Relaxed structures: amorphous Zn46Ga30In24 oxide

A learned potential made each cell by melting and quenching, and DFT then relaxed it at 0 K.

A cell of the glass, with its volume free (Ga13In11O56Zn20), relaxed in r2SCAN+rVV10:
100
Lattice="10.7144 0 0 0 10.7144 0 0 0 10.7144" pbc="T T T"
O 2.955 1.895 0.114
O 0.93 10.425 0.076
O 10.587 3.111 0.177
O 2.169 4.689 0.15
O 10.022 5.888 0.226
O 9.399 8.605 0.248
Zn 6.656 4.439 0.499
O 1.446 7.655 0.569
O 3.796 9.887 0.799
Ga 8.617 7.054 0.987
Zn 7.984 10.088 1.007
O 4.907 7.296 1.127
Ga 0.308 8.991 1.112
Zn 2.309 0.475 1.247
In 8.927 2.402 1.279
Zn 3.112 8.1 1.312
Zn 5.012 0.632 1.444
In 3.518 3.583 1.36
In 0.605 4.747 1.529
O 7.365 8.516 1.854
O 7.752 0.942 2.183
O 7.193 3.922 2.28
O 4.59 2.186 2.542
Ga 5.59 8.304 2.551
O 2.038 3.431 2.823
O 9.877 3.691 2.85
O 8.879 6.516 2.775
O 10.618 9.034 2.909
O 2.141 0.376 3.111
O 5.419 10.218 3.162
Ga 8.454 4.784 3.325
O 1.097 5.924 3.29
O 3.589 8.019 3.275
Zn 5.692 3.48 3.518
Ga 6.841 0.627 3.767
Zn 2.989 1.951 3.791
O 4.561 5.077 3.782
Zn 10.544 7.237 3.751
Zn 8.133 8.45 3.95
O 6.288 7.835 4.212
Zn 0.856 10.195 4.163
Zn 0.908 3.951 4.327
In 2.854 6.298 4.378
O 6.36 2.094 4.813
In 4.098 9.373 4.802
O 7.95 10.277 4.77
O 7.622 4.91 4.978
In 5.769 6.107 5.154
O 9.417 7.719 5.315
O 0.803 2.209 5.474
O 3.452 1.89 5.735
O 2.333 9.957 5.688
O 10.32 4.704 5.763
O 2.252 4.792 5.793
O 10.602 10.454 5.9
O 4.121 7.421 5.99
O 1.426 7.298 6.107
Ga 8.887 0.267 6.18
Ga 1.862 0.92 6.346
Zn 5.199 1.293 6.321
O 5.315 10.118 6.315
Zn 7.108 3.265 6.362
In 8.81 6.052 6.447
Zn 0.074 8.623 6.518
Ga 10.309 2.999 6.585
Zn 3.603 3.7 6.6
O 5.391 4.561 6.589
O 8.74 2.056 6.714
Ga 0.997 5.566 7.029
O 6.922 6.956 6.956
Ga 2.879 7.721 7.345
In 6.535 8.925 7.371
O 6.022 2.174 7.827
O 8.154 10.229 7.762
O 7.869 4.606 7.873
Ga 6.225 5.457 7.989
O 10.179 6.222 8.083
O 1.561 0.954 8.197
O 0.261 3.697 8.166
O 2.168 6.325 8.416
O 3.247 3.425 8.47
O 0.243 8.877 8.499
O 3.149 9.136 8.577
O 4.982 6.325 8.976
In 7.381 1.408 9.147
Ga 1.587 10.037 9.075
Zn 9.394 9.725 9.271
In 9.399 4.53 9.428
O 6.209 8.87 9.434
Zn 4.611 2.413 9.452
Zn 3.449 5.177 9.461
In 1.522 2.714 9.557
Zn 0.6 7.02 9.606
Zn 4.577 9.936 9.743
O 5.609 0.876 10.254
O 7.915 3.203 10.273
Ga 5.862 7.282 10.303
O 8.774 0.52 10.368
O 4.927 4.051 10.618
O 7.349 6.216 10.61

A cell of the glass, with its volume free (Ga14In10O57Zn21), relaxed in r2SCAN+rVV10:
102
Lattice="10.73 0 0 0 10.73 0 0 0 10.73" pbc="T T T"
O 1.67 2.12 0.03
O 9.088 2.304 -0.001
O 4.044 7.433 0.188
O 7.083 0.35 0.314
Ga 2.751 6.094 0.346
O 6.022 3.268 0.434
O 10.319 4.98 0.385
Zn 0.058 3.095 0.621
Ga 2.953 3.252 0.618
O 10.157 9.895 0.568
O 7.402 5.861 0.748
Ga 5.59 1.476 0.994
Zn 5.753 7.102 1.05
Zn 10.63 7.987 0.996
Zn 2.884 8.887 1.049
O 4.655 10.469 1.138
O 1.589 7.315 1.402
In 8.069 9.413 1.456
Ga 9.131 5.686 1.643
O 2.536 4.75 1.719
Ga 6.607 4.402 1.755
Zn 0.037 0.408 1.889
Zn 8.451 1.93 1.87
O 3.997 2.424 1.91
O 9.128 7.626 2.195
O 8.278 4.076 2.41
O 10.556 2.326 2.474
O 6.611 1.858 2.572
O 6.358 8.45 2.578
O 5.415 5.514 2.665
O 8.911 0.093 2.779
Ga 4.983 9.666 2.802
Zn 1.473 6.117 2.921
O 3.495 8.626 2.898
O 1.52 0.2 3.133
O 10.386 5.592 3.146
Zn 3.162 1.202 3.162
In 3.795 4.23 3.464
Zn 9.768 3.841 3.585
Zn 2.019 9.296 3.94
O 4.755 0.305 4.056
In 6.18 7.109 4.222
Ga 6.094 1.644 4.327
Zn 0.694 1.762 4.32
O 2.7 5.77 4.345
In 9.688 7.239 4.354
O 2.543 2.582 4.489
Zn 8.952 0.061 4.701
O 5.258 3.287 4.688
O 0.918 7.861 4.725
O 7.947 6.301 4.807
O 10.133 3.086 5.224
O 7.532 1.24 5.409
O 6.136 8.867 5.438
O 9.146 9.017 5.504
Ga 2.569 7.099 5.579
O 5.188 6.131 5.739
O 2.861 8.98 5.718
O 0.016 0.493 5.755
Ga 5.663 4.409 6.106
Zn 0.277 9.254 6.19
In 4.583 9.898 6.202
O 10.168 5.881 6.277
Zn 8.398 2.642 6.377
In 3.076 2.458 6.535
O 7.424 4.294 6.535
O 4.779 1.168 6.615
Ga 0.046 4.189 6.584
Ga 8.339 5.918 6.697
Zn 7.611 9.214 6.747
O 1.766 4.011 7.06
O 3.166 6.716 7.27
Ga 0.143 1.192 7.515
O 4.514 3.799 7.459
Zn 5.352 7.091 7.496
O 7.525 7.416 7.494
O 9.931 2.826 7.73
O 1.971 1.159 7.786
O 0.793 8.788 7.929
Ga 5.866 1.29 8.088
O 4.579 8.929 8.222
O 6.931 10.477 8.19
Zn 2.82 5.052 8.255
O 9.855 0.145 8.646
O 7.067 2.573 8.595
O 8.949 5.322 8.635
In 2.628 8.197 8.671
O 5.877 6.014 9.03
Zn 8.798 3.545 9.301
In 5.583 4.043 9.306
Zn 10.621 6.016 9.447
O 1.773 6.339 9.491
In 7.773 6.874 9.535
Ga 10.691 9.437 9.481
Zn 2.613 0.791 9.608
Zn 8.308 0.846 9.59
O 4.667 1.115 9.594
O 9.783 7.76 9.907
In 5.601 9.807 9.897
O 3.568 4.44 10.057
O 2.031 9.67 10.159
O 6.91 8.407 10.664

A cell of the glass, with its volume free (Ga13In11O56Zn20), relaxed in r2SCAN+rVV10:
100
Lattice="10.7868 0 0 0 10.7868 0 0 0 10.7868" pbc="T T T"
O 8.255 10.315 0.009
Zn 5.131 3.816 0.332
O 10.317 7.742 0.342
Zn 3.185 6.144 0.489
Zn 5.36 8.299 0.51
O 1.459 5.248 0.852
O 9.56 4.819 0.961
In 7.688 5.605 1.079
O 2.015 9.758 1.085
O 7.242 7.605 1.242
Ga 0.357 8.996 1.39
O 2.59 1.901 1.55
In 9.729 2.892 1.676
O 3.98 4.495 1.702
Zn 0.021 6.242 1.795
Ga 8.417 10.742 1.787
O 4.309 7.142 1.897
O 10.246 10.481 2.01
O 8.09 1.758 2.11
Zn 2.136 3.959 2.243
Zn 0.992 0.843 2.274
O 6.569 4.589 2.51
O 4.535 9.949 2.639
O 0.932 7.822 2.766
In 2.936 8.617 2.823
O 0.569 2.679 2.899
Ga 4.99 5.639 2.929
In 3.624 1.069 3.11
O 9.316 6.626 3.234
Zn 7.65 7.684 3.212
O 7.623 9.722 3.181
O 5.595 1.373 3.648
In 7.034 2.875 3.642
Ga 5.973 10.347 3.724
O 1.963 10.557 3.656
O 1.227 4.906 4.016
O 6.123 6.874 4.104
O 8.959 3.494 4.359
Zn 9.889 5.145 4.424
Zn 10.564 7.715 4.411
O 4.313 4.993 4.538
O 2.853 2.351 4.622
Ga 1.125 3.072 4.73
O 3.204 7.766 4.695
Zn 2.637 5.89 5.01
Ga 0.84 10.653 5.111
Ga 4.975 7.88 5.171
O 10.317 9.402 5.19
O 7.982 0.882 5.31
O 0.077 1.534 5.336
O 5.321 9.722 5.37
Zn 8.485 9.823 5.469
O 6.35 3.169 5.599
Ga 9.181 2.25 5.743
Zn 4.259 2.769 5.813
O 10.118 6.391 5.972
In 5.82 5.171 6.061
O 7.569 8.311 6.147
O 0.481 3.764 6.402
Zn 6.523 1.275 6.487
O 1.935 10.494 6.553
Zn 3.824 10.465 6.559
O 2.235 6.095 6.928
O 5.073 7.043 6.857
Ga 0.538 5.476 7.086
Zn 8.548 6.914 7.094
O 4.718 1.287 7.161
O 4.399 4.084 7.175
O 8.95 2.607 7.575
O 7.275 5.405 7.615
In 6.24 8.823 7.707
Zn 0.209 2.443 7.837
O 4.175 9.272 8.033
O 6.992 10.749 8.021
In 3.233 7.388 8.209
Ga 1.133 10.202 8.166
O 10.522 0.574 8.334
Zn 7.544 3.717 8.565
O 1.205 8.413 8.557
Ga 3.45 3.975 8.655
O 8.966 8.037 8.672
O 10.709 5.697 8.83
O 1.69 3.389 8.869
Zn 5.914 6.02 9.05
In 8.608 0.801 9.12
In 5.356 0.953 9.233
Ga 10.584 7.498 9.297
O 2.348 0.198 9.357
O 3.954 5.57 9.45
O 7.075 2.157 9.593
O 6.279 7.836 9.552
O 4.117 2.641 9.901
Zn 0.331 4.423 10.236
O 6.644 4.724 10.32
O 3.345 7.885 10.297
In 2.037 1.941 10.379
Zn 8.043 8.424 10.355
Ga 3.195 9.698 10.382
O 10.744 2.454 10.685
O 4.912 10.309 10.686

A cell of the glass, with its volume free (Ga13In11O57Zn21), relaxed in r2SCAN+rVV10:
102
Lattice="10.7736 0 0 0 10.7736 0 0 0 10.7736" pbc="T T T"
O 2.203 1.041 0.022
O 4.994 0.367 0.06
Zn 6.879 0.779 0.08
O 1.617 3.77 0.161
Zn 4.631 7.644 0.306
O 8.573 10.57 0.355
O 9.56 4.573 0.542
In 2.035 5.774 0.52
O 0.513 9.578 0.679
O 3.336 8.979 1
Ga 9.068 2.866 1.123
O 10.431 1.605 1.419
Zn 4.57 4.117 1.6
In 1.616 2.343 1.721
Ga 4.86 9.979 1.722
O 6.381 4.797 1.766
O 0.698 6.577 1.922
O 5.599 8.234 1.972
Ga 8.197 9.871 2.011
Ga 10.245 5.257 2.14
O 3.427 5.656 2.096
O 8.851 8.195 2.123
Zn 0.054 8.351 2.202
O 6.585 0.03 2.3
O 3.309 3.063 2.73
O 3.777 0.123 2.92
O 8.377 2.73 2.85
O 0.58 3.936 2.897
Zn 4.721 6.888 3.021
O 8.87 5.487 3.329
Zn 10.109 1.725 3.443
Ga 7.025 4.376 3.44
O 8.934 0.121 3.45
O 5.869 2.574 3.488
Zn 7.805 7.201 3.463
Ga 7.236 1.304 3.627
Ga 4.251 1.765 3.673
O 1.272 1.237 3.779
In 2.312 4.864 3.832
O 0.774 8.912 3.911
Zn 2.186 10.276 3.853
O 6.231 6.2 4.134
O 3.421 6.626 4.601
Zn 9.893 9.687 4.653
O 8.574 8.261 4.97
O 7.618 3.938 5.121
In 9.623 4.636 5.143
O 0.695 5.753 5.159
O 10.255 2.621 5.272
O 3.888 1.21 5.362
In 1.761 7.617 5.378
O 7.147 0.699 5.455
Ga 1.287 2.092 5.458
O 5.279 8.9 5.52
O 2.376 3.6 5.593
Zn 7.112 9.466 5.65
Zn 5.109 6.921 5.707
O 2.477 9.596 5.833
Ga 4.193 10.26 6.074
Zn 8.95 1.456 6.157
O 9.852 10.507 6.442
Zn 1.445 4.857 6.834
O 8.986 5.618 6.926
In 9.364 7.649 6.855
Zn 3.566 2.22 7.018
In 7.039 4.486 7.031
O 1.561 1.347 7.108
O 0.625 8.013 7.133
Zn 6.304 1.545 7.215
O 8.087 2.674 7.365
O 5.28 3.315 7.386
O 2.783 6.145 7.42
O 5.678 6.13 7.407
O 7.615 8.721 7.434
In 1.006 10.167 7.462
O 4.663 0.339 7.658
O 0.317 4.207 8.242
Zn 8.624 10.167 8.249
In 4.213 4.808 8.588
O 2.935 3.008 8.693
Ga 2.198 7.34 8.701
O 7.195 0.543 8.783
In 6.961 7.191 8.782
Zn 8.6 2.128 9.04
O 2.35 9.204 8.976
O 10.352 10.017 9.08
Zn 5.439 10.128 9.069
O 7.487 5.105 9.19
In 9.682 5.345 9.23
O 9.061 7.34 9.167
Ga 1.164 2.916 9.288
O 10.419 1.873 9.602
O 0.807 6.717 9.809
O 5.799 8.456 9.803
O 3.555 6.449 9.943
Zn 10.441 8.312 10.078
Zn 3.925 1.964 10.183
O 4.822 3.713 10.447
Ga 10.325 0.331 10.712
O 7.706 2.534 10.733
Zn 6.731 4.253 10.73
Ga 2.265 9.95 10.719

A cell of the glass, with its volume free (Ga14In10O56Zn20), relaxed in r2SCAN+rVV10:
100
Lattice="10.8149 0 0 0 10.8149 0 0 0 10.8149" pbc="T T T"
O 9.836 6.007 0.166
O 8.624 8.81 0.254
Ga 4.479 4.542 0.403
Zn 1.546 4.636 0.554
O 3.046 3.38 0.74
Zn 3.303 10.381 0.697
O 5.939 3.511 0.794
In 9.518 3.933 0.834
O 4.65 0.851 0.973
In 2.258 7.471 1.026
O 0.542 8.567 1.543
O 1.867 0.902 1.649
O 4.014 5.871 1.635
O 3.725 8.734 1.629
O 7.093 6.326 1.748
In 5.4 7.492 1.862
Ga 8.388 9.111 2.046
O 1.324 5.886 2.077
Zn 10.379 6.708 2.076
Ga 5.771 0.16 2.23
O 10.121 2.413 2.184
O 6.576 9.33 2.186
Ga 2.9 2.336 2.297
O 7.032 1.533 2.537
Zn 0.7 10.343 2.482
O 9.449 10.5 2.517
Ga 6.072 3.172 2.584
O 9.497 4.973 2.652
Ga 8.842 1.331 2.911
Zn 2.814 5.319 3.155
O 9.085 7.795 3.176
O 4.481 2.521 3.357
O 1.977 3.47 3.5
In 7.853 6.106 3.743
O 4.806 10.691 3.784
O 6.729 4.284 3.869
In 10.673 3.538 3.996
O 5.633 7.145 4.048
O 0.582 10.04 4.339
Zn 4.974 8.914 4.468
Zn 9.85 8.847 4.611
O 8.974 1.826 4.685
Ga 4.78 1.332 4.875
O 3.035 5.679 4.98
O 9.38 4.737 5.182
In 7.811 3.41 5.405
Zn 4.992 5.947 5.479
O 3.229 8.696 5.487
Ga 1.5 9.23 5.64
In 2.715 3.641 5.768
O 7.96 6.857 5.799
O 0.319 7.609 5.832
O 6.335 1.741 5.863
O 0.703 2.91 5.881
O 8.652 9.593 5.917
Zn 8.004 0.601 6.02
O 3.43 1.652 6.04
O 5.806 9.474 6.214
O 4.798 4.178 6.266
Zn 1.94 6.599 6.279
Zn 9.737 6.208 6.378
Ga 7.249 8.368 6.588
Zn 0.358 1.34 6.901
Ga 4.26 8.747 7.112
O 0.94 10.18 7.169
Ga 5.639 2.961 7.322
O 5.35 7.14 7.254
O 7.409 3.559 7.414
O 2.011 4.904 7.409
O 9.262 0.983 7.525
O 2.703 7.688 7.887
In 9.684 9.733 7.924
Zn 3.368 1.152 7.965
O 10.058 5.155 8.102
O 3.632 10.079 8.235
Zn 0.758 3.744 8.318
O 7.891 8.693 8.33
O 1.581 1.909 8.455
Ga 1.909 9.27 8.623
O 4.807 2.248 8.742
Ga 8.425 4.413 8.658
Zn 2.985 5.9 8.712
Ga 5.75 6.589 8.951
O 0.13 8.4 9.01
O 7.431 5.871 9.093
Zn 8.627 1.343 9.437
Zn 0.023 6.505 9.369
O 4.589 5.275 9.536
Zn 6.926 9.5 9.864
O 10.148 0.267 10.013
O 8.453 3.205 10.036
O 7.036 0.516 10.078
O 1.805 6.237 10.214
O 5.934 7.836 10.35
O 1.868 10.094 10.298
In 1.039 1.375 10.436
Zn 5.697 1.824 10.404
O 0.415 3.425 10.404
In 7.963 6.874 10.797
Zn 10.553 9.34 10.768

A cell of the glass, with its volume free (Ga13In11O56Zn20), relaxed in r2SCAN+rVV10:
100
Lattice="10.7515 0 0 0 10.7515 0 0 0 10.7515" pbc="T T T"
O 7.01 1.679 0.433
Zn 8.47 7.408 0.371
O 9.709 1.172 0.537
O 9.423 3.914 0.46
O 0.811 9.902 0.497
Ga 0.823 8.11 0.915
Ga 0.346 4.187 1.238
O 7.302 9.695 1.277
O 4.641 6.168 1.395
O 4.59 10.625 1.359
O 2.534 8.071 1.57
Ga 0.401 0.695 1.683
In 8.45 2.457 1.762
O 7.519 6.473 1.768
O 10.002 7.763 1.806
Zn 5.495 4.413 1.872
O 1.188 5.673 1.918
In 3.777 1.855 1.985
Ga 2.956 6.35 2.146
O 2.115 0.757 2.35
Zn 5.94 7.385 2.405
Zn 8.867 9.252 2.423
Zn 3.089 9.732 2.414
O 0.023 2.777 2.455
O 3.801 3.81 2.643
Ga 6.174 10.564 2.565
O 7.077 3.775 2.833
O 10.241 10.57 3.092
O 7.691 1.021 3.153
Zn 10.712 6.532 3.249
Ga 7.807 5.462 3.313
O 5.345 8.968 3.308
O 5.06 1.121 3.602
O 9.564 5.018 3.711
O 3.085 6.439 3.94
Ga 10.513 3.423 4.24
O 8.078 9.222 4.217
Zn 6.555 2.275 4.32
O 6.527 6.463 4.28
O 2.585 9.661 4.338
Zn 3.115 4.513 4.351
Zn 0.679 9.66 4.422
Ga 8.825 0.395 4.621
O 0.166 7.678 4.743
Zn 3.459 7.993 4.925
Zn 3.963 0.118 4.984
O 1.344 3.941 5.011
Zn 6.326 8.444 4.994
O 9.469 2.235 5.156
O 7.36 0.851 5.839
O 6.706 3.503 5.807
In 9.064 8.212 5.794
O 10.085 10.231 5.767
O 4.26 4.733 5.88
Zn 6.422 5.433 5.995
O 4.698 9.182 6.121
Zn 0.957 6.88 6.353
O 8.175 6.299 6.504
O 4.366 1.061 6.575
O 2.73 7.45 6.704
O 7.268 8.869 6.832
In 4.821 3.028 6.903
Zn 1.46 3.579 6.894
In 8.136 2.466 7.033
In 6.069 10.638 7.145
Zn 10.599 0.493 7.281
Zn 3.771 5.911 7.331
O 10.221 7.628 7.428
Zn 3.336 8.971 7.637
O 0.769 5.326 7.651
O 0.667 2.136 7.792
Zn 9.508 5.604 7.753
O 5.692 5.949 7.918
O 3.126 3.55 8.089
O 6.258 2.48 8.298
In 7.212 7.414 8.267
O 8.987 3.801 8.418
O 0.857 9.891 8.365
O 8.999 1.004 8.484
Ga 10.462 8.556 8.947
O 3.204 6.209 9.242
O 6.3 10.568 9.173
Ga 1.457 5.763 9.323
O 3.418 9.773 9.334
In 10.265 2.43 9.523
O 8.53 6.326 9.469
Ga 2.615 2.853 9.672
O 8.919 8.911 9.846
Ga 1.806 10.526 9.81
Zn 8.019 4.583 10.003
In 5.06 5.955 10.027
O 0.63 7.275 10.015
Ga 5.867 2.515 10.056
O 6.064 7.758 10.074
In 8.126 0.053 10.227
O 1.521 1.521 10.304
O 1.301 4.143 10.322
In 5.156 9.532 10.489
O 4.118 2.491 10.704
O 6.201 4.311 10.659
